Relaxed crystal structures

CoMnN2 (R3m), relaxed in r2SCAN:
{"group": "R3m", "cell": {"a": 3.12, "c": 14.593}, "sites": [["Co", "3a", 0, 0, 0], ["Mn", "3a", 0, 0, 0.4936], ["N", "3a", 0, 0, 0.3738], ["N", "3a", 0, 0, 0.8704]]}

CeCrN2 (P21/c), relaxed in r2SCAN:
{"group": "P2_1/c", "cell": {"a": 5.997, "b": 6.248, "c": 5.529, "beta": 107.64}, "sites": [["Ce", "4e", 0.1918, 0.0831, 0.3175], ["Cr", "4e", 0.3507, 0.645, 0.3689], ["N", "4e", 0.1113, 0.7608, 0.5292], ["N", "4e", 0.4549, 0.1285, 0.7442]]}

CoMnN2 (R-3m), relaxed in r2SCAN:
{"group": "R-3m", "cell": {"a": 2.9, "c": 13.885}, "sites": [["Co", "3a", 0, 0, 0], ["Mn", "3b", 0, 0, 0.5], ["N", "6c", 0, 0, 0.2521]]}
